Relaxed structures from a DFT study of interstitial H near the interface of nitrided SiO2 on 4H-SiC(11-20)

They can include metastable forms and reference structures, such as a clean host or a free molecule. Learned potentials proposed many of the starting structures, and made any amorphous part.

A periodic cell (C68H5N12O60Si107, charge -1), relaxed in r2SCAN:
252
Lattice="10.6618 0 0 0 10.0772 0 0.2082 1.0451 27.3764" pbc="T T T"
Si 0.858 2.865 0.441
Si 2.645 0.196 0.614
C 2.775 2.116 0.591
Si 8.019 0.408 0.739
Si 9.971 5.407 0.703
Si 6.2 7.811 0.734
C 6.307 9.685 0.718
Si 6.284 2.855 0.806
Si 4.591 5.279 0.794
Si 0.939 7.858 0.804
N 7.866 2.152 0.933
N 6.221 4.609 0.921
N 0.879 4.696 0.869
N 4.627 7.036 0.925
N 10.012 7.166 0.928
N 1.016 9.617 0.875
C 8.942 4.676 2.143
C 3.628 9.659 2.146
Si 0.083 0.269 2.185
Si 5.38 0.271 2.215
C 0.05 2.135 2.17
Si 3.579 2.738 2.2
Si 8.944 2.779 2.186
C 3.587 4.642 2.236
Si 1.816 5.27 2.205
Si 7.176 5.287 2.215
C 1.885 7.163 2.248
C 7.21 7.176 2.176
Si 3.649 7.758 2.225
Si 8.985 7.814 2.199
C 8.968 9.71 2.17
C 5.363 2.152 2.271
Si 2.724 0.223 3.719
Si 8.078 0.261 3.743
C 2.702 2.119 3.743
Si 0.922 2.752 3.712
Si 9.832 5.286 3.735
Si 6.304 7.803 3.747
C 6.295 9.695 3.746
C 8.073 2.16 3.771
Si 6.284 2.771 3.777
C 0.942 4.647 3.768
C 6.29 4.665 3.779
Si 4.498 5.274 3.769
C 4.525 7.176 3.785
C 9.837 7.191 3.771
Si 0.966 7.802 3.768
C 0.945 9.691 3.76
Si 5.4 0.244 5.281
Si 0.069 0.251 5.292
C 0.061 2.141 5.301
C 5.387 2.139 5.307
Si 3.603 2.752 5.279
Si 8.952 2.766 5.299
C 3.609 4.643 5.307
C 8.946 4.657 5.292
Si 1.831 5.274 5.293
Si 7.171 5.287 5.301
C 1.848 7.173 5.309
C 7.182 7.182 5.296
Si 3.625 7.8 5.301
Si 8.957 7.806 5.297
C 3.621 9.688 5.282
C 8.952 9.695 5.293
C 2.722 2.137 6.837
C 8.053 2.142 6.846
Si 0.945 2.761 6.828
Si 6.276 2.765 6.833
C 0.947 4.65 6.843
C 6.279 4.654 6.844
Si 4.501 5.279 6.834
Si 9.836 5.284 6.826
C 4.51 7.176 6.846
C 9.842 7.179 6.84
Si 0.957 7.801 6.833
Si 6.286 7.803 6.824
C 0.953 9.69 6.844
C 6.283 9.692 6.828
Si 2.728 10.321 6.822
Si 8.061 10.325 6.826
C 5.385 2.141 8.371
C 10.718 2.137 8.379
Si 3.608 2.762 8.372
Si 8.942 2.762 8.378
C 3.611 4.651 8.377
C 8.944 4.651 8.374
Si 1.834 5.282 8.369
Si 7.169 5.285 8.37
C 1.845 7.177 8.372
C 7.176 7.179 8.364
Si 3.62 7.802 8.374
Si 8.953 7.802 8.366
C 3.615 9.692 8.374
C 8.949 9.691 8.374
Si 0.064 10.321 8.38
Si 5.393 10.324 8.357
C 2.715 2.138 9.925
C 8.046 2.139 9.925
Si 0.935 2.757 9.914
Si 6.269 2.766 9.9
C 0.942 4.646 9.913
C 6.277 4.655 9.912
Si 4.502 5.284 9.905
Si 9.828 5.278 9.909
C 4.515 7.181 9.918
C 9.844 7.174 9.905
Si 0.96 7.798 9.902
Si 6.291 7.804 9.894
C 0.951 9.687 9.937
C 6.283 9.692 9.892
Si 2.727 10.319 9.916
Si 8.06 10.322 9.907
C 5.384 2.151 11.436
C 3.622 4.66 11.447
Si 1.835 5.27 11.439
Si 7.154 5.289 11.446
C 1.853 7.178 11.43
C 7.182 7.185 11.429
Si 8.969 7.802 11.435
Si 5.402 10.326 11.418
C 10.706 2.132 11.456
Si 8.922 2.749 11.472
Si 3.595 2.768 11.462
C 8.927 4.644 11.46
Si 3.634 7.802 11.456
C 3.614 9.699 11.467
C 8.943 9.694 11.455
Si 10.721 10.312 11.484
C 2.666 2.146 13.045
Si 0.891 2.724 13.02
Si 6.251 2.773 12.99
C 0.932 4.628 12.99
C 6.267 4.663 13.028
Si 4.482 5.292 13.005
Si 9.845 5.286 12.969
C 4.556 7.174 13.025
C 9.891 7.173 12.972
Si 0.998 7.791 12.983
Si 6.322 7.8 12.983
C 6.295 9.695 12.958
Si 2.706 10.339 13.011
Si 8.072 10.3 13.02
C 8.02 2.128 13.055
C 0.952 9.679 13.09
N 10.576 2.009 14.338
N 5.222 2.144 14.27
N 3.491 4.628 14.323
N 2.014 7.108 14.254
N 7.324 7.141 14.289
Si 1.88 5.373 14.423
Si 8.938 7.819 14.449
N 9.012 9.582 14.362
Si 5.344 10.457 14.371
Si 8.992 2.767 14.548
Si 3.638 2.875 14.471
Si 7.24 5.381 14.474
Si 3.592 7.822 14.485
C 3.649 9.687 14.49
C 8.997 4.67 14.557
Si 10.601 10.333 14.574
H 3.142 10.044 15.397
O 6.345 10.101 15.576
O 0.915 5.157 15.744
H 8.414 2.274 15.818
O 6.458 4.929 15.818
O 9.641 7.111 15.763
Si 9.973 5.499 15.929
O 4.19 7.314 15.909
O 3.118 2.522 15.992
O 0.447 9.906 16.093
O 4.143 4.673 17.13
Si 5.726 5.037 17.235
Si 6.396 10.001 17.155
Si 3.315 3.314 17.409
O 9.518 5.045 17.417
Si 4.633 7.585 17.436
O 5.142 9.106 17.629
O 7.781 9.32 17.559
Si 0.532 9.975 17.727
O 6.411 1.401 17.757
O 5.828 6.549 17.783
O 1.888 3.577 18.09
O 0.385 1.443 18.15
O 6.388 3.979 18.254
O 1.956 9.438 18.277
O 4.201 2.474 18.483
O 3.407 7.326 18.454
O 10.078 9.135 18.565
Si 5.807 2.54 18.701
Si 0.942 2.663 19.038
Si 9.858 5.024 18.999
Si 8.519 9.26 18.99
O 0.406 6.069 19.293
Si 2.739 8.497 19.346
O 10.319 3.545 19.46
O 7.869 7.999 19.757
O 8.61 5.483 19.936
O 8.239 10.568 19.91
O 3.954 9.283 20.057
O 6.256 2.285 20.21
O 1.819 2.163 20.292
O 1.776 7.9 20.502
Si 0.628 6.794 20.733
Si 8.413 6.875 20.773
Si 7.189 1.181 20.942
O 9.878 7.441 21.211
Si 4.559 9.749 21.48
O 6.146 10.117 21.46
O 3.738 1.006 21.83
Si 2.354 1.823 21.771
O 0.966 5.686 21.86
O 8.063 1.974 22.042
O 7.441 6.672 22.033
O 1.167 0.972 22.477
O 4.29 8.551 22.526
O 2.694 3.141 22.642
O 9.706 4.048 22.724
O 7.003 4.249 22.838
Si 8.287 3.264 23.008
Si 0.19 5.138 23.187
Si 6.826 5.803 23.279
O 5.278 6.282 23.547
Si 4.897 7.854 23.852
O 10.174 6.355 23.975
O 6.349 8.49 24.085
Si 0.975 10.883 24.081
Si 2.354 3.409 24.212
O 1.341 4.644 24.188
O 10.071 10.785 24.397
O 8.333 2.711 24.519
O 1.847 9.624 24.559
O 7.685 5.955 24.651
O 1.599 2.109 24.802
O 8.857 8.244 24.998
O 7.5 10.474 25.035
O 3.649 3.699 25.11
Si 9.088 6.647 25.121
O 3.943 8.219 25.116
Si 8.807 1.325 25.185
Si 7.402 8.891 25.216
H 9.75 4.029 25.395
Si 2.814 9.191 25.785
H 10.294 3.945 25.916
O 9.492 6.214 26.616
O 3.388 10.497 26.618
Si 4.066 3.964 26.654
O 6.915 8.36 26.652
O 9.127 1.318 26.76
O 5.637 3.475 26.843
O 1.875 8.379 26.817
O 4.135 5.604 26.856
H 5.973 11.079 27.206

A periodic cell (C68H5N12O60Si107, net moment 1 μB), relaxed in r2SCAN:
252
Lattice="10.6618 0 0 0 10.0772 0 0.2082 1.0451 27.3764" pbc="T T T"
Si 6.716 3.173 0.031
Si 2.62 0.159 0.617
C 2.694 2.118 0.581
Si 0.921 2.872 0.652
Si 9.948 5.392 0.681
Si 6.181 7.805 0.72
C 6.273 9.68 0.718
Si 7.971 0.412 0.752
Si 4.585 5.269 0.779
Si 0.924 7.839 0.78
N 0.865 4.637 0.857
N 6.224 4.639 0.861
N 4.609 7.023 0.913
N 9.998 7.138 0.91
N 0.987 9.6 0.861
N 7.789 2.149 0.976
C 0.018 2.123 2.148
C 8.923 4.661 2.119
C 3.594 9.631 2.141
Si 0.055 0.235 2.181
Si 5.353 0.222 2.226
Si 3.556 2.74 2.206
Si 8.881 2.77 2.201
C 3.578 4.631 2.221
Si 1.81 5.264 2.207
Si 7.155 5.274 2.194
C 1.859 7.141 2.227
C 7.193 7.164 2.162
Si 3.629 7.734 2.216
Si 8.962 7.798 2.189
C 8.94 9.701 2.166
C 5.237 2.047 2.435
Si 2.704 0.208 3.72
C 2.67 2.109 3.742
Si 0.899 2.745 3.734
Si 9.811 5.278 3.729
Si 6.29 7.782 3.745
C 0.922 9.678 3.749
C 6.279 9.664 3.749
Si 8.054 0.237 3.75
C 8.056 2.14 3.775
Si 6.277 2.765 3.774
C 0.924 4.637 3.753
C 6.277 4.653 3.754
Si 4.485 5.262 3.767
C 4.506 7.161 3.773
C 9.817 7.178 3.756
Si 0.944 7.786 3.762
Si 0.049 0.231 5.294
Si 5.385 0.23 5.283
C 5.375 2.128 5.308
C 10.701 2.125 5.29
Si 3.591 2.741 5.283
Si 8.931 2.753 5.307
C 3.595 4.631 5.296
C 8.931 4.643 5.278
Si 1.818 5.265 5.291
Si 7.156 5.274 5.293
C 1.831 7.163 5.295
C 7.167 7.164 5.287
Si 3.61 7.788 5.297
Si 8.939 7.792 5.295
C 3.603 9.678 5.273
C 8.934 9.68 5.291
C 2.709 2.126 6.831
C 8.04 2.13 6.844
Si 0.933 2.75 6.828
Si 6.263 2.754 6.839
C 0.934 4.638 6.83
C 6.267 4.643 6.832
Si 4.488 5.269 6.831
Si 9.823 5.274 6.823
C 4.495 7.166 6.836
C 9.828 7.167 6.83
Si 0.943 7.79 6.83
Si 6.272 7.791 6.822
C 0.939 9.678 6.836
C 6.268 9.679 6.824
Si 2.714 10.309 6.823
Si 8.045 10.312 6.83
C 5.373 2.131 8.369
C 10.708 2.127 8.369
Si 3.598 2.752 8.374
Si 8.931 2.752 8.379
C 3.6 4.642 8.369
C 8.933 4.641 8.365
Si 1.824 5.272 8.366
Si 7.158 5.276 8.366
C 1.833 7.167 8.362
C 7.164 7.169 8.356
Si 3.608 7.793 8.372
Si 8.94 7.791 8.364
C 3.603 9.682 8.368
C 8.938 9.68 8.369
Si 5.381 10.314 8.359
Si 10.714 10.311 8.38
C 2.707 2.13 9.922
C 8.038 2.131 9.921
Si 0.927 2.748 9.912
Si 6.261 2.758 9.901
C 0.934 4.638 9.903
C 6.268 4.647 9.903
Si 4.494 5.276 9.903
Si 9.819 5.27 9.905
C 4.505 7.173 9.911
C 9.835 7.165 9.896
Si 0.951 7.789 9.899
Si 6.282 7.796 9.892
C 0.942 9.679 9.93
C 6.273 9.683 9.889
Si 2.718 10.311 9.916
Si 8.051 10.313 9.908
C 5.378 2.144 11.433
C 10.7 2.125 11.45
C 3.616 4.653 11.441
Si 1.83 5.264 11.434
Si 7.147 5.282 11.442
C 1.846 7.171 11.422
C 7.175 7.179 11.422
Si 8.962 7.795 11.432
Si 5.395 10.319 11.42
Si 8.916 2.742 11.471
Si 3.589 2.761 11.464
C 8.92 4.636 11.452
Si 3.627 7.795 11.455
C 3.608 9.692 11.463
C 8.937 9.687 11.45
Si 10.714 10.305 11.483
C 2.663 2.142 13.047
C 8.016 2.123 13.05
Si 0.887 2.719 13.017
Si 6.247 2.769 12.988
C 0.929 4.623 12.981
C 6.263 4.658 13.021
Si 4.479 5.287 13.002
Si 9.842 5.28 12.962
C 4.551 7.17 13.022
C 9.886 7.168 12.964
Si 0.994 7.786 12.979
Si 6.317 7.795 12.981
C 6.29 9.69 12.959
Si 2.703 10.335 13.012
Si 8.068 10.295 13.019
C 0.949 9.674 13.084
N 2.013 7.104 14.246
N 10.572 2.003 14.332
N 5.22 2.142 14.265
N 3.49 4.625 14.318
N 7.322 7.137 14.281
Si 1.881 5.369 14.414
Si 8.935 7.815 14.443
N 9.009 9.577 14.357
Si 5.344 10.455 14.377
Si 8.988 2.763 14.545
Si 3.639 2.872 14.477
C 8.996 4.666 14.549
Si 7.24 5.377 14.467
Si 3.588 7.821 14.487
C 3.648 9.686 14.489
Si 10.598 10.328 14.569
H 3.138 10.041 15.395
O 6.351 10.118 15.584
O 0.918 5.15 15.733
H 8.41 2.271 15.814
O 6.457 4.925 15.809
O 9.643 7.107 15.754
Si 9.979 5.495 15.917
O 4.184 7.325 15.916
O 3.139 2.526 16.007
O 0.449 9.899 16.085
O 4.154 4.688 17.133
Si 5.739 5.051 17.231
Si 6.408 10.025 17.165
Si 3.334 3.327 17.422
O 9.542 5.042 17.408
Si 4.649 7.6 17.437
O 5.16 9.12 17.636
O 7.803 9.366 17.576
Si 0.549 9.983 17.716
O 6.414 1.42 17.777
O 5.849 6.566 17.768
O 0.404 1.456 18.124
O 1.905 3.59 18.099
O 6.408 4.004 18.255
O 1.977 9.452 18.261
O 4.22 2.507 18.514
O 3.438 7.345 18.475
O 10.101 9.159 18.579
Si 5.829 2.57 18.718
Si 0.95 2.667 19.025
Si 9.878 5.02 18.987
Si 8.544 9.3 19.003
O 0.436 6.047 19.311
Si 2.757 8.524 19.344
O 10.324 3.539 19.458
O 7.9 8.031 19.764
O 8.614 5.491 19.893
O 8.273 10.597 19.948
O 3.953 9.328 20.071
O 6.306 2.337 20.227
O 1.812 2.155 20.29
O 1.781 7.929 20.492
Si 0.664 6.798 20.733
Si 8.43 6.871 20.741
Si 7.217 1.221 20.967
O 9.895 7.397 21.225
Si 4.569 9.793 21.487
O 6.154 10.167 21.473
Si 2.346 1.837 21.767
O 3.742 1.045 21.859
O 1.062 5.731 21.893
O 7.428 6.647 21.977
O 8.076 1.997 22.108
O 1.167 0.98 22.489
O 4.311 8.595 22.542
O 2.645 3.169 22.644
O 9.693 4.171 22.658
Si 8.348 3.307 23.033
O 7.02 4.246 22.952
Si 0.211 5.196 23.169
Si 6.852 5.832 23.262
O 5.317 6.323 23.565
Si 4.946 7.898 23.85
O 10.248 6.436 23.973
O 6.396 8.557 24.062
Si 1.018 10.85 24.086
Si 2.316 3.397 24.213
O 1.221 4.568 24.255
O 1.913 9.596 24.531
O 10.134 10.718 24.47
O 8.614 2.797 24.553
O 7.746 6.08 24.592
O 1.629 2.072 24.835
O 7.546 10.555 25.021
O 3.602 3.723 25.118
Si 9.144 6.73 25.094
O 4.009 8.228 25.143
O 8.906 8.324 25.063
Si 8.891 1.348 25.204
Si 7.431 8.963 25.207
Si 2.847 9.173 25.78
H 7.626 4.522 26.182
O 9.553 6.164 26.56
O 6.906 8.409 26.626
O 3.384 10.491 26.627
Si 4.028 3.967 26.659
O 9.128 1.361 26.796
H 0.382 3.611 26.794
O 4.115 5.6 26.846
O 1.877 8.368 26.8
O 5.553 3.425 26.921
H 5.934 11.088 27.217

A periodic cell (C68H5N12O60Si107, charge +1), relaxed in r2SCAN:
252
Lattice="10.6618 0 0 0 10.0772 0 0.2082 1.0451 27.3764" pbc="T T T"
Si 2.627 0.166 0.598
C 2.727 2.128 0.551
Si 0.949 2.881 0.636
Si 9.946 5.385 0.686
Si 6.187 7.807 0.725
C 6.296 9.683 0.7
Si 7.999 0.394 0.759
Si 6.259 2.855 0.798
N 0.871 4.643 0.845
Si 4.581 5.284 0.781
Si 0.926 7.837 0.783
N 0.994 9.602 0.844
N 7.854 2.152 0.883
N 6.209 4.605 0.896
N 4.614 7.036 0.901
N 9.996 7.136 0.892
C 0.04 2.126 2.126
C 8.928 4.666 2.118
C 3.611 9.655 2.122
Si 0.074 0.237 2.177
Si 5.366 0.258 2.208
C 5.342 2.142 2.242
Si 3.576 2.744 2.205
Si 8.913 2.778 2.177
C 3.577 4.639 2.216
Si 1.813 5.271 2.206
Si 7.159 5.282 2.205
C 1.866 7.151 2.222
C 7.198 7.169 2.154
Si 3.637 7.75 2.212
Si 8.972 7.793 2.188
C 8.958 9.697 2.159
Si 2.713 0.217 3.715
Si 8.062 0.246 3.744
C 2.689 2.116 3.723
C 8.059 2.149 3.741
Si 0.915 2.751 3.726
C 0.929 4.643 3.746
Si 9.818 5.281 3.731
C 9.824 7.182 3.749
Si 6.29 7.796 3.741
C 0.933 9.685 3.739
C 6.28 9.689 3.728
Si 6.266 2.766 3.769
C 6.279 4.659 3.758
Si 4.488 5.273 3.767
C 4.51 7.174 3.765
Si 0.951 7.792 3.762
Si 0.056 0.239 5.288
Si 5.388 0.238 5.279
C 0.045 2.132 5.273
C 5.377 2.133 5.287
Si 3.595 2.75 5.279
Si 8.934 2.761 5.291
C 3.599 4.639 5.29
C 8.933 4.65 5.272
Si 1.821 5.272 5.29
Si 7.158 5.282 5.295
C 1.835 7.169 5.289
C 7.169 7.176 5.277
Si 3.614 7.795 5.295
Si 8.943 7.798 5.291
C 3.608 9.684 5.263
C 8.94 9.687 5.278
C 2.712 2.132 6.82
C 8.044 2.137 6.825
Si 0.936 2.756 6.821
Si 6.266 2.761 6.828
C 0.936 4.644 6.824
C 6.269 4.649 6.827
Si 4.491 5.276 6.83
Si 9.825 5.279 6.821
C 4.498 7.173 6.829
C 9.83 7.173 6.821
Si 0.945 7.796 6.827
Si 6.274 7.798 6.819
C 0.942 9.685 6.827
C 6.272 9.687 6.813
Si 2.717 10.316 6.819
Si 8.05 10.319 6.824
C 7.166 7.175 8.348
C 5.377 2.137 8.355
C 10.71 2.133 8.358
Si 3.601 2.759 8.368
Si 8.934 2.758 8.37
C 3.602 4.647 8.363
C 8.935 4.646 8.358
Si 1.826 5.277 8.363
Si 7.16 5.282 8.364
C 1.835 7.172 8.355
Si 3.61 7.798 8.369
Si 8.942 7.797 8.36
C 3.606 9.688 8.359
C 8.94 9.686 8.359
Si 5.383 10.32 8.354
Si 10.716 10.316 8.374
C 2.709 2.135 9.914
C 8.04 2.135 9.91
Si 0.93 2.753 9.906
Si 6.263 2.763 9.893
C 0.935 4.642 9.898
C 6.27 4.652 9.899
Si 4.495 5.281 9.9
Si 9.821 5.275 9.902
C 4.506 7.178 9.905
C 9.836 7.17 9.89
Si 0.952 7.794 9.895
Si 6.283 7.801 9.888
C 0.944 9.684 9.922
C 6.276 9.688 9.882
Si 2.72 10.316 9.912
Si 8.053 10.318 9.902
C 5.38 2.148 11.424
C 10.702 2.129 11.442
C 8.921 4.641 11.447
C 3.616 4.657 11.437
Si 1.831 5.268 11.431
Si 7.148 5.287 11.438
C 1.847 7.174 11.417
C 7.175 7.183 11.417
Si 8.962 7.8 11.428
C 8.938 9.691 11.443
Si 5.396 10.323 11.415
Si 8.918 2.746 11.463
Si 3.591 2.765 11.458
Si 3.627 7.799 11.451
C 3.609 9.696 11.457
Si 10.716 10.309 11.476
C 2.664 2.145 13.042
C 8.017 2.126 13.041
Si 0.889 2.722 13.012
Si 6.25 2.772 12.98
C 0.929 4.626 12.979
C 6.263 4.662 13.017
Si 4.478 5.29 13
Si 9.843 5.283 12.958
C 4.551 7.173 13.017
C 9.886 7.171 12.96
Si 0.994 7.788 12.975
Si 6.316 7.798 12.977
C 6.291 9.693 12.955
Si 2.704 10.337 13.007
Si 8.068 10.299 13.011
C 0.95 9.677 13.078
N 2.012 7.107 14.244
N 10.573 2.006 14.326
N 5.223 2.145 14.257
N 3.49 4.627 14.318
N 7.32 7.139 14.279
Si 1.879 5.371 14.414
Si 8.934 7.817 14.438
N 9.008 9.58 14.351
Si 5.345 10.46 14.371
Si 8.989 2.765 14.537
Si 3.643 2.874 14.47
C 8.996 4.668 14.546
Si 7.241 5.379 14.463
Si 3.588 7.822 14.481
C 3.65 9.688 14.486
Si 10.596 10.331 14.558
H 3.138 10.044 15.39
O 6.349 10.135 15.588
O 0.914 5.154 15.735
H 8.41 2.272 15.807
O 6.47 4.92 15.812
O 9.637 7.111 15.754
Si 9.974 5.5 15.913
O 4.188 7.322 15.91
O 3.157 2.519 16.006
O 0.443 9.9 16.078
O 4.168 4.685 17.139
Si 5.752 5.05 17.23
Si 6.404 10.02 17.164
Si 3.347 3.324 17.415
O 9.528 5.053 17.414
Si 4.654 7.593 17.427
O 5.157 9.115 17.637
O 7.794 9.349 17.581
Si 0.541 9.975 17.703
O 6.427 1.403 17.812
O 5.857 6.565 17.77
O 0.391 1.444 18.131
O 1.909 3.585 18.08
O 6.421 4.004 18.265
O 1.966 9.439 18.253
O 4.23 2.511 18.525
O 3.446 7.336 18.474
O 10.101 9.141 18.575
Si 5.838 2.572 18.722
Si 0.955 2.665 19.002
Si 9.878 5.021 18.983
Si 8.547 9.278 18.995
O 0.429 6.061 19.3
Si 2.753 8.516 19.325
O 10.338 3.544 19.461
O 7.899 8.018 19.779
O 8.638 5.477 19.948
O 8.291 10.575 19.96
O 3.935 9.348 20.051
O 6.331 2.337 20.241
O 1.835 2.16 20.262
O 1.801 7.915 20.498
Si 0.666 6.803 20.719
Si 8.451 6.878 20.76
Si 7.207 1.179 20.945
O 9.913 7.42 21.233
Si 4.559 9.788 21.461
O 6.154 10.133 21.461
Si 2.38 1.85 21.728
O 3.778 1.063 21.854
O 1.026 5.703 21.873
O 7.483 6.658 22.039
O 8.054 1.939 22.149
O 1.208 0.977 22.451
O 4.286 8.586 22.512
O 2.657 3.187 22.61
O 9.714 4.066 22.712
Si 8.302 3.32 22.909
O 6.993 4.247 22.903
Si 0.217 5.171 23.162
Si 6.831 5.841 23.275
O 5.291 6.31 23.544
Si 4.895 7.886 23.824
O 10.17 6.364 23.956
Si 1.029 10.883 24.039
O 6.357 8.521 24.055
Si 2.348 3.41 24.181
O 1.24 4.574 24.245
O 10.094 10.88 24.325
O 8.429 2.823 24.617
O 1.808 9.59 24.559
O 7.702 5.938 24.661
O 1.657 2.083 24.802
O 8.859 8.263 25.012
O 7.535 10.51 24.994
O 3.639 3.741 25.073
Si 9.102 6.666 25.11
O 3.951 8.229 25.099
Si 8.878 1.253 25.226
H 7.971 3.418 25.241
Si 7.391 8.908 25.197
Si 2.806 9.174 25.772
Si 4.054 3.99 26.617
O 9.533 6.124 26.567
O 6.901 8.39 26.626
O 3.371 10.49 26.596
O 9.161 1.322 26.779
O 5.625 3.479 26.808
H 0.414 3.616 26.774
O 4.122 5.617 26.836
O 1.872 8.352 26.801
H 5.957 11.079 27.193
